Relaxed structures: Fm-3m Au(111) on P-421c Pd4S(100)

4 cells of Au(111) on 1 of Pd4S(100), with [1-21] along [010]; the film is strained by +2.0% and −3.7% in the plane and +1.2% along its normal. The learned potential PET-MAD placed the film on the substrate, for up to three pairs of terminations. DFT then relaxed up to 6 Å on each side of the interface, with the rest of the substrate held and the rest of the film rigid, and the same atoms of each slab alone.

The interface (Au20Pd20S5), relaxed in r2SCAN+rVV10:
45
Lattice="5.1356 0 0 0 5.5993 0 0 0 38.4" pbc="T T F"
S 2.715 3.043 7.456
Pd 3.873 4.874 8.336
Pd 4.485 2.087 8.555
Pd 1.921 1.226 8.734
Pd 1.306 4.008 9.008
S 0.151 0.277 9.873
Pd 3.543 3.659 10.709
Pd 3.391 0.851 11.141
Pd 0.799 2.11 11.294
Pd 1.077 4.847 11.725
S 2.591 2.806 12.567
Pd 3.944 4.717 13.257
Pd 4.378 1.918 13.691
Pd 1.81 0.882 13.875
Pd 1.355 3.685 14.27
S 5.114 0.068 15.054
Pd 3.791 3.728 15.816
Pd 3.269 0.866 16.32
Pd 0.687 1.857 16.562
Pd 1.142 4.661 16.802
S 2.578 2.867 17.486
Pd 3.725 4.533 18.725
Pd 3.742 1.649 18.995
Pd 1.129 0.384 19.07
Pd 1.02 3.147 19.114
Au 4.581 0.283 21.243
Au 2.052 4.543 21.244
Au 2.007 1.737 21.318
Au 4.523 3.109 21.292
Au 0.346 4.519 23.642
Au 2.915 0.323 23.655
Au 0.329 1.717 23.657
Au 2.894 3.133 23.673
Au 1.235 0.326 26.032
Au 3.802 1.726 26.032
Au 1.235 3.126 26.032
Au 3.802 4.526 26.032
Au 4.667 0.323 28.433
Au 2.099 1.722 28.433
Au 4.667 3.122 28.433
Au 2.099 4.522 28.433
Au 2.966 0.323 30.897
Au 0.398 1.723 30.897
Au 2.966 3.123 30.897
Au 0.398 4.522 30.897

The strained slab of Fm-3m Au(111) alone (Au20), relaxed in r2SCAN+rVV10:
20
Lattice="5.1356 0 0 0 5.5993 0 0 0 23.04" pbc="T T F"
Au 4.551 0.346 6.729
Au 1.983 1.746 6.729
Au 4.55 3.146 6.729
Au 1.983 4.546 6.729
Au 2.882 0.344 9.151
Au 0.314 1.744 9.151
Au 2.882 3.144 9.151
Au 0.314 4.544 9.151
Au 1.204 0.343 11.522
Au 3.772 1.743 11.522
Au 1.204 3.143 11.522
Au 3.772 4.543 11.522
Au 4.636 0.34 13.922
Au 2.068 1.74 13.922
Au 4.636 3.139 13.922
Au 2.068 4.539 13.922
Au 2.936 0.34 16.386
Au 0.368 1.74 16.386
Au 2.936 3.14 16.386
Au 0.368 4.54 16.386

The interface (Au20Pd20S5), relaxed in r2SCAN+rVV10:
45
Lattice="5.1356 0 0 0 5.5993 0 0 0 38.4" pbc="T T F"
Pd 3.388 5.065 7.559
Pd 4.132 2.45 7.96
Pd 0.961 4.241 8.254
Pd 1.669 1.624 8.37
S 4.918 0.487 8.783
Pd 3.116 3.959 9.978
Pd 3.356 1.111 10.456
Pd 0.556 2.837 10.73
Pd 0.802 5.594 10.795
S 2.556 2.82 11.853
Pd 3.944 4.717 12.531
Pd 4.378 1.918 12.966
Pd 1.81 0.882 13.15
Pd 1.376 3.682 13.585
S 0 5.596 14.352
Pd 3.745 3.689 15.05
Pd 3.323 0.9 15.552
Pd 0.73 1.907 15.75
Pd 1.171 4.696 16.208
S 2.573 2.783 16.854
Pd 3.825 4.652 17.607
Pd 4.446 2.047 18.242
Pd 1.943 1.014 18.337
Pd 1.448 3.753 18.863
S 0.058 0.012 19.041
Au 2.479 2.005 20.919
Au 4.985 3.333 21.105
Au 2.494 4.805 21.184
Au 5.044 0.595 21.345
Au 3.356 3.328 23.504
Au 3.311 0.552 23.563
Au 0.802 1.955 23.576
Au 0.778 4.723 23.586
Au 1.679 0.532 25.939
Au 4.247 1.932 25.939
Au 1.679 3.332 25.939
Au 4.247 4.732 25.939
Au 5.111 0.529 28.339
Au 2.543 1.929 28.339
Au 5.111 3.329 28.339
Au 2.543 4.728 28.339
Au 3.411 0.529 30.803
Au 0.843 1.929 30.803
Au 3.411 3.329 30.803
Au 0.843 4.729 30.803
